Relaxed structures from a DFT study of the Sc vacancy on Sc/Si-terminated CrB-type ScSi(001)

They can include metastable forms and reference structures, such as a clean host or a free molecule. Learned potentials proposed many of the starting structures, and made any amorphous part.

A slab (Sc29Si30), relaxed in r2SCAN with the first 20 atoms held:
59
Lattice="9.979 4.9457 0 0 9.8915 0 0 0 24" pbc="T T F"
Sc 0 1.375 6.5
Si 0 4.147 6.5
Si 3.992 4.147 6.5
Si 7.983 4.147 6.5
Sc 1.996 6.32 6.5
Sc 5.987 6.32 6.5
Si 1.996 9.093 6.5
Si 5.987 9.093 6.5
Sc 3.992 11.266 6.5
Sc 7.983 11.266 6.5
Sc 1.996 3.571 8.332
Sc 5.987 3.571 8.332
Si 0 5.744 8.332
Si 3.992 5.744 8.332
Si 7.983 5.744 8.332
Sc 0 8.517 8.332
Sc 3.992 8.517 8.332
Sc 7.983 8.517 8.332
Si 1.996 10.69 8.332
Si 5.987 10.69 8.332
Sc 0.008 1.383 10.2
Si 0.004 4.155 10.217
Si 3.988 4.155 10.217
Si 7.982 4.157 10.214
Sc 1.996 6.321 10.202
Sc 5.989 6.329 10.216
Si 1.996 9.09 10.205
Si 5.989 9.102 10.214
Sc 3.984 11.274 10.2
Sc 7.981 11.275 10.216
Sc 1.996 3.567 12.036
Si 8.011 5.759 12.04
Sc 0.004 8.511 12.023
Sc 3.988 8.511 12.023
Si 5.959 10.705 12.04
Sc 5.972 3.581 12.061
Si 3.993 5.724 12.06
Sc 7.999 8.527 12.061
Si 1.996 10.671 12.059
Si 9.978 10.67 12.06
Si 7.991 4.216 13.909
Sc 6.034 6.361 13.866
Si 1.996 9.059 13.875
Si 5.98 9.162 13.91
Sc 7.936 11.306 13.867
Sc 0.052 1.368 13.974
Si 0.031 4.235 13.973
Si 3.961 4.236 13.974
Sc 1.997 6.249 14.011
Sc 3.939 11.259 13.974
Sc 6.01 3.676 15.727
Sc 4.015 8.509 15.713
Sc 7.961 8.621 15.726
Sc 9.956 13.454 15.713
Si 8.01 5.607 15.819
Si 4.133 5.688 15.812
Si 1.996 10.315 15.843
Si 5.96 10.553 15.82
Si 9.839 10.633 15.812

A slab (Sc29Si30), relaxed in r2SCAN with the first 20 atoms held:
59
Lattice="9.979 4.9457 0 0 9.8915 0 0 0 24" pbc="T T F"
Sc 0 1.375 6.5
Si 0 4.147 6.5
Si 3.992 4.147 6.5
Si 7.983 4.147 6.5
Sc 1.996 6.32 6.5
Sc 5.987 6.32 6.5
Si 1.996 9.093 6.5
Si 5.987 9.093 6.5
Sc 3.992 11.266 6.5
Sc 7.983 11.266 6.5
Sc 1.996 3.571 8.332
Sc 5.987 3.571 8.332
Si 0 5.744 8.332
Si 3.992 5.744 8.332
Si 7.983 5.744 8.332
Sc 0 8.517 8.332
Sc 3.992 8.517 8.332
Sc 7.983 8.517 8.332
Si 1.996 10.69 8.332
Si 5.987 10.69 8.332
Si 3.992 4.158 10.22
Si 7.988 4.165 10.219
Sc 1.993 6.32 10.221
Sc 5.991 6.32 10.221
Sc 9.972 6.336 10.193
Si 1.981 9.079 10.198
Si 6.002 9.078 10.198
Si 9.974 9.111 10.219
Sc 3.992 11.265 10.203
Sc 7.99 11.282 10.193
Sc 1.982 3.572 12.028
Sc 6.001 3.572 12.027
Sc 3.992 8.491 12.006
Si 1.977 10.676 12.008
Si 6.006 10.676 12.008
Si 3.992 5.722 12.087
Si 8.003 5.753 12.064
Sc 7.997 8.534 12.053
Si 9.959 10.698 12.064
Sc 9.965 13.48 12.053
Sc 3.992 11.198 13.739
Sc 0.088 1.436 13.91
Si 2.019 9.104 13.896
Si 5.964 9.104 13.896
Sc 7.894 11.328 13.91
Si 3.991 4.165 13.962
Si 0.004 4.283 13.975
Si 7.979 4.283 13.975
Sc 1.974 6.259 14.001
Sc 6.009 6.259 14.001
Sc 3.992 8.414 15.667
Sc 0.045 8.638 15.736
Sc 7.937 8.638 15.736
Si 8.145 5.749 15.815
Si 2.121 10.509 15.807
Si 5.863 10.508 15.808
Si 9.817 10.694 15.815
Si 3.991 5.54 15.894
Sc 3.996 2.764 16.262
